Relaxed structures from a DFT study of SiBr2N(CH3)2 adsorbed on Si-terminated C54-TiSi2(111)

They can include metastable forms and reference structures, such as a clean host or a free molecule. Learned potentials proposed many of the starting structures, and made any amorphous part.

A slab (Br2C2H6NSi49Ti24), relaxed in rev-vdW-DF2 with the first 30 atoms held:
84
Lattice="11.8869 0 0 -3.2621 11.4608 0 0 0 25" pbc="T T F"
Si 0.07 2.651 6
Si 6.014 2.651 6
Si 2.945 6.471 6
Si 8.889 6.471 6
Si -0.123 10.292 6
Si 5.82 10.292 6
Si 3.042 1.896 6.934
Si 8.986 1.896 6.934
Si -0.026 5.716 6.934
Si 5.917 5.716 6.934
Si 2.849 9.536 6.934
Si 8.792 9.536 6.934
Ti 5.072 0.384 7.256
Ti 11.016 0.384 7.256
Ti 2.004 4.204 7.256
Ti 7.947 4.204 7.256
Ti -1.065 8.024 7.256
Ti 4.879 8.024 7.256
Ti -0.968 3.448 8.19
Ti 4.975 3.448 8.19
Ti 1.907 7.269 8.19
Ti 7.85 7.269 8.19
Ti -1.162 11.089 8.19
Ti 4.782 11.089 8.19
Si 1.062 1.936 8.512
Si 7.005 1.936 8.512
Si 3.937 5.757 8.512
Si 9.88 5.757 8.512
Si 0.868 9.577 8.512
Si 6.812 9.577 8.512
Si -2.152 8.864 9.437
Si 3.991 1.207 9.456
Si 9.94 1.21 9.459
Si 0.931 5.031 9.461
Si 6.867 5.021 9.459
Si 3.807 8.854 9.461
Si 8.862 3.45 9.734
Si 2.924 3.455 9.736
Si -0.145 7.274 9.731
Si 5.802 7.274 9.736
Si 2.724 11.092 9.736
Si 8.672 11.102 9.724
Si -0.043 2.695 10.545
Si 5.886 2.693 10.547
Si 2.835 6.535 10.533
Si 8.774 6.534 10.525
Si 5.702 10.34 10.544
Si -0.267 10.35 10.557
Ti 1.991 1.185 11.112
Ti 7.94 1.18 11.125
Ti -1.079 4.99 11.12
Ti 4.867 5.002 11.139
Ti 1.793 8.833 11.139
Ti 7.747 8.831 11.131
Ti 4.901 0.414 11.906
Ti 10.899 0.431 11.901
Ti 1.873 4.263 11.904
Ti 7.803 4.253 11.911
Ti -1.192 8.077 11.928
Ti 4.741 8.09 11.894
Si 3.818 2.734 12.262
Si 9.764 2.731 12.251
Si 0.739 6.55 12.255
Si 6.699 6.577 12.259
Si -2.224 10.402 12.251
Si 3.628 10.394 12.269
Si 0.203 2.624 12.909
Si 6.15 2.574 12.908
Si 3.085 6.407 12.89
Si 9.028 6.393 12.864
Si 5.973 10.238 12.905
Si 0.118 10.118 13.03
Si -1.065 8.073 14.476
H 1.87 8.328 14.706
N 0.121 9.526 14.926
H 2.155 9.999 15.271
C 1.484 9.128 15.354
H -1.33 10.999 15.441
Br 8.933 8.651 15.669
Br -0.282 6.332 15.752
C -0.362 10.627 15.797
H 0.373 11.447 15.762
H 1.461 8.768 16.393
H -0.474 10.268 16.831

A slab (Br2C2H6NSi49Ti24), relaxed in rev-vdW-DF2 with the first 30 atoms held:
84
Lattice="11.8869 0 0 -3.2621 11.4608 0 0 0 25" pbc="T T F"
Si 0.07 2.651 6
Si 6.014 2.651 6
Si 2.945 6.471 6
Si 8.889 6.471 6
Si -0.123 10.292 6
Si 5.82 10.292 6
Si 3.042 1.896 6.934
Si 8.986 1.896 6.934
Si -0.026 5.716 6.934
Si 5.917 5.716 6.934
Si 2.849 9.536 6.934
Si 8.792 9.536 6.934
Ti 5.072 0.384 7.256
Ti 11.016 0.384 7.256
Ti 2.004 4.204 7.256
Ti 7.947 4.204 7.256
Ti -1.065 8.024 7.256
Ti 4.879 8.024 7.256
Ti -0.968 3.448 8.19
Ti 4.975 3.448 8.19
Ti 1.907 7.269 8.19
Ti 7.85 7.269 8.19
Ti -1.162 11.089 8.19
Ti 4.782 11.089 8.19
Si 1.062 1.936 8.512
Si 7.005 1.936 8.512
Si 3.937 5.757 8.512
Si 9.88 5.757 8.512
Si 0.868 9.577 8.512
Si 6.812 9.577 8.512
Si -2.159 8.855 9.443
Si 4.001 1.204 9.461
Si 9.939 1.212 9.457
Si 0.932 5.033 9.463
Si 6.866 5.02 9.451
Si 3.808 8.849 9.461
Si 2.926 3.449 9.74
Si 8.862 3.453 9.723
Si -0.153 7.271 9.741
Si 5.802 7.273 9.726
Si 2.732 11.089 9.738
Si 8.672 11.101 9.729
Si -0.046 2.702 10.545
Si 2.841 6.518 10.535
Si -0.244 10.324 10.539
Si 5.7 10.345 10.544
Si 5.888 2.694 10.552
Si 8.751 6.541 10.559
Ti 1.996 1.177 11.126
Ti 7.936 1.181 11.126
Ti -1.086 5.011 11.127
Ti 4.881 5.009 11.144
Ti 1.811 8.816 11.131
Ti 7.735 8.832 11.108
Ti 4.941 0.441 11.903
Ti 10.871 0.45 11.897
Ti 1.871 4.267 11.902
Ti 7.813 4.253 11.889
Ti -1.228 8.056 11.95
Ti 4.772 8.072 11.904
Si 9.771 2.744 12.242
Si -2.327 10.397 12.219
Si 3.826 2.746 12.265
Si 0.739 6.564 12.264
Si 6.816 6.579 12.261
Si 3.632 10.375 12.269
Si 0.231 2.591 12.903
Si 6.164 2.611 12.919
Si 3.07 6.444 12.898
Si 0.02 10.237 12.892
Si 5.976 10.231 12.906
Si 9.14 6.258 13.011
Si -1.284 7.858 14.507
H -0.551 5.019 14.662
N 9.618 6.252 14.926
H 9.855 4.164 15.179
C -1.438 5.083 15.306
H 7.754 7.119 15.478
Br -2.514 9.45 15.635
H 7.889 5.352 15.736
C 8.424 6.314 15.803
Br 0.553 7.705 15.883
H -1.114 5.184 16.353
H 8.73 6.498 16.843

A slab (Br2C2H6NSi49Ti24), relaxed in rev-vdW-DF2 with the first 30 atoms held:
84
Lattice="11.8869 0 0 -3.2621 11.4608 0 0 0 25" pbc="T T F"
Si 0.07 2.651 6
Si 6.014 2.651 6
Si 2.945 6.471 6
Si 8.889 6.471 6
Si -0.123 10.292 6
Si 5.82 10.292 6
Si 3.042 1.896 6.934
Si 8.986 1.896 6.934
Si -0.026 5.716 6.934
Si 5.917 5.716 6.934
Si 2.849 9.536 6.934
Si 8.792 9.536 6.934
Ti 5.072 0.384 7.256
Ti 11.016 0.384 7.256
Ti 2.004 4.204 7.256
Ti 7.947 4.204 7.256
Ti -1.065 8.024 7.256
Ti 4.879 8.024 7.256
Ti -0.968 3.448 8.19
Ti 4.975 3.448 8.19
Ti 1.907 7.269 8.19
Ti 7.85 7.269 8.19
Ti -1.162 11.089 8.19
Ti 4.782 11.089 8.19
Si 1.062 1.936 8.512
Si 7.005 1.936 8.512
Si 3.937 5.757 8.512
Si 9.88 5.757 8.512
Si 0.868 9.577 8.512
Si 6.812 9.577 8.512
Si 6.844 5.037 9.449
Si 3.986 1.205 9.455
Si 9.938 1.211 9.464
Si 0.924 5.032 9.457
Si -2.153 8.849 9.465
Si 3.81 8.844 9.468
Si 8.863 3.449 9.731
Si 2.923 3.457 9.738
Si -0.149 7.273 9.729
Si 2.722 11.085 9.733
Si 8.671 11.097 9.75
Si 5.822 7.281 9.788
Si -0.044 2.703 10.533
Si 5.876 2.713 10.518
Si 2.831 6.525 10.53
Si 8.736 6.482 10.465
Si -0.25 10.343 10.542
Si 5.709 10.34 10.55
Ti 1.992 1.192 11.147
Ti 7.922 1.183 11.122
Ti -1.076 5.005 11.125
Ti 4.87 5.013 11.145
Ti 1.792 8.822 11.123
Ti 7.73 8.793 11.176
Ti 4.923 0.453 11.899
Ti 10.865 0.458 11.91
Ti 1.858 4.283 11.894
Ti 7.788 4.283 11.911
Ti -1.2 8.115 11.881
Ti 4.736 8.088 11.908
Si 3.818 2.766 12.273
Si 9.712 2.753 12.278
Si 0.71 6.572 12.265
Si -2.34 10.395 12.272
Si 3.61 10.388 12.252
Si 6.478 6.43 12.794
Si 8.948 6.522 12.753
Si 6.158 2.59 12.868
Si 0.157 2.652 12.895
Si 3.037 6.473 12.883
Si 0.004 10.265 12.904
Si 5.941 10.269 12.917
Si 7.831 4.458 14.432
H 4.85 4.641 14.657
N 6.568 5.903 14.758
H 7.974 7.442 15.229
C 5.258 5.444 15.286
H 4.556 6.292 15.283
C 7.023 7.041 15.6
H 6.26 7.835 15.555
Br 9.671 5.079 15.698
Br 7.088 2.747 15.853
H 5.377 5.071 16.313
H 7.158 6.713 16.642

A slab (Br2C2H6NSi49Ti24), relaxed in rev-vdW-DF2 with the first 30 atoms held:
84
Lattice="11.8869 0 0 -3.2621 11.4608 0 0 0 25" pbc="T T F"
Si 0.07 2.651 6
Si 6.014 2.651 6
Si 2.945 6.471 6
Si 8.889 6.471 6
Si -0.123 10.292 6
Si 5.82 10.292 6
Si 3.042 1.896 6.934
Si 8.986 1.896 6.934
Si -0.026 5.716 6.934
Si 5.917 5.716 6.934
Si 2.849 9.536 6.934
Si 8.792 9.536 6.934
Ti 5.072 0.384 7.256
Ti 11.016 0.384 7.256
Ti 2.004 4.204 7.256
Ti 7.947 4.204 7.256
Ti -1.065 8.024 7.256
Ti 4.879 8.024 7.256
Ti -0.968 3.448 8.19
Ti 4.975 3.448 8.19
Ti 1.907 7.269 8.19
Ti 7.85 7.269 8.19
Ti -1.162 11.089 8.19
Ti 4.782 11.089 8.19
Si 1.062 1.936 8.512
Si 7.005 1.936 8.512
Si 3.937 5.757 8.512
Si 9.88 5.757 8.512
Si 0.868 9.577 8.512
Si 6.812 9.577 8.512
Si 9.922 1.227 9.433
Si 3.994 1.202 9.477
Si 0.933 5.026 9.463
Si 6.866 5.034 9.452
Si 3.8 8.845 9.456
Si -2.13 8.853 9.472
Si 2.924 3.452 9.743
Si 8.863 3.469 9.729
Si -0.137 7.274 9.744
Si 5.785 7.274 9.716
Si 2.74 11.098 9.733
Si 8.637 11.091 9.731
Si -0.061 2.691 10.523
Si 5.898 2.708 10.543
Si 2.822 6.527 10.549
Si 8.777 6.523 10.539
Si -0.21 10.334 10.496
Si 5.677 10.368 10.565
Ti 7.935 1.21 11.089
Ti -1.071 5.003 11.13
Ti 4.864 5.004 11.127
Ti 7.73 8.822 11.094
Ti 1.975 1.146 11.196
Ti 1.818 8.839 11.169
Ti 4.992 0.441 11.902
Ti 10.805 0.457 11.88
Ti 1.874 4.268 11.904
Ti 7.797 4.27 11.895
Ti -1.205 8.091 11.905
Ti 4.761 8.091 11.892
Si 6.71 6.565 12.202
Si 3.815 2.729 12.257
Si 9.741 2.761 12.275
Si 0.752 6.569 12.261
Si 3.787 10.424 12.299
Si -2.485 10.305 12.553
Si -0.073 10.339 12.83
Si 0.185 2.618 12.873
Si 6.162 2.607 12.906
Si 3.095 6.439 12.911
Si 9.046 6.399 12.896
Si 6.167 10.063 13.017
Si 8.583 10.374 14.79
H 7.227 7.739 14.919
N 6.777 9.825 14.958
H 9.212 0.298 15.341
H 5.524 8.152 15.26
C 6.571 8.436 15.454
H 4.865 10.377 15.673
C 5.901 10.742 15.749
Br 0.15 0.867 15.936
Br -2.15 8.925 16.117
H 6.782 8.38 16.532
H 6.214 10.751 16.803

A slab (Br2C2H6NSi49Ti24), relaxed in rev-vdW-DF2 with the first 30 atoms held:
84
Lattice="11.8869 0 0 -3.2621 11.4608 0 0 0 25" pbc="T T F"
Si 0.07 2.651 6
Si 6.014 2.651 6
Si 2.945 6.471 6
Si 8.889 6.471 6
Si -0.123 10.292 6
Si 5.82 10.292 6
Si 3.042 1.896 6.934
Si 8.986 1.896 6.934
Si -0.026 5.716 6.934
Si 5.917 5.716 6.934
Si 2.849 9.536 6.934
Si 8.792 9.536 6.934
Ti 5.072 0.384 7.256
Ti 11.016 0.384 7.256
Ti 2.004 4.204 7.256
Ti 7.947 4.204 7.256
Ti -1.065 8.024 7.256
Ti 4.879 8.024 7.256
Ti -0.968 3.448 8.19
Ti 4.975 3.448 8.19
Ti 1.907 7.269 8.19
Ti 7.85 7.269 8.19
Ti -1.162 11.089 8.19
Ti 4.782 11.089 8.19
Si 1.062 1.936 8.512
Si 7.005 1.936 8.512
Si 3.937 5.757 8.512
Si 9.88 5.757 8.512
Si 0.868 9.577 8.512
Si 6.812 9.577 8.512
Si -2.153 8.863 9.446
Si 4.003 1.206 9.462
Si 9.938 1.212 9.458
Si 0.925 5.036 9.469
Si 6.867 5.031 9.467
Si 3.793 8.856 9.463
Si 2.923 3.444 9.722
Si 8.862 3.453 9.738
Si -0.175 7.284 9.725
Si 5.801 7.278 9.736
Si 2.735 11.103 9.744
Si 8.67 11.103 9.74
Si -0.049 2.7 10.54
Si 5.896 2.717 10.549
Si 2.842 6.519 10.487
Si 8.768 6.527 10.544
Si -0.239 10.326 10.532
Si 5.708 10.351 10.542
Ti 1.993 1.174 11.128
Ti 7.941 1.193 11.135
Ti -1.076 5.011 11.13
Ti 7.753 8.83 11.125
Ti 4.849 5.02 11.174
Ti 1.81 8.787 11.193
Ti 4.938 0.449 11.903
Ti 10.868 0.465 11.902
Ti 1.89 4.285 11.863
Ti 7.799 4.274 11.903
Ti -1.239 8.103 11.885
Ti 4.737 8.097 11.882
Si 3.811 2.739 12.235
Si 9.759 2.767 12.274
Si 6.69 6.585 12.275
Si -2.34 10.399 12.283
Si 3.615 10.389 12.272
Si 0.679 6.519 12.486
Si 6.149 2.598 12.913
Si 0.211 2.66 12.898
Si 3.086 6.447 12.92
Si 9.03 6.415 12.908
Si -0.008 10.266 12.889
Si 5.959 10.253 12.9
Si 0.918 6.69 14.821
H 2.608 4.297 14.998
N 2.762 6.425 14.994
H 3.334 8.462 15.213
H 4.245 4.946 15.295
C 3.173 5.092 15.506
H 4.636 7.266 15.471
C 3.57 7.483 15.647
Br 0.49 8.615 15.94
Br -0.125 5.101 16.045
H 2.994 5.025 16.59
H 3.375 7.509 16.731
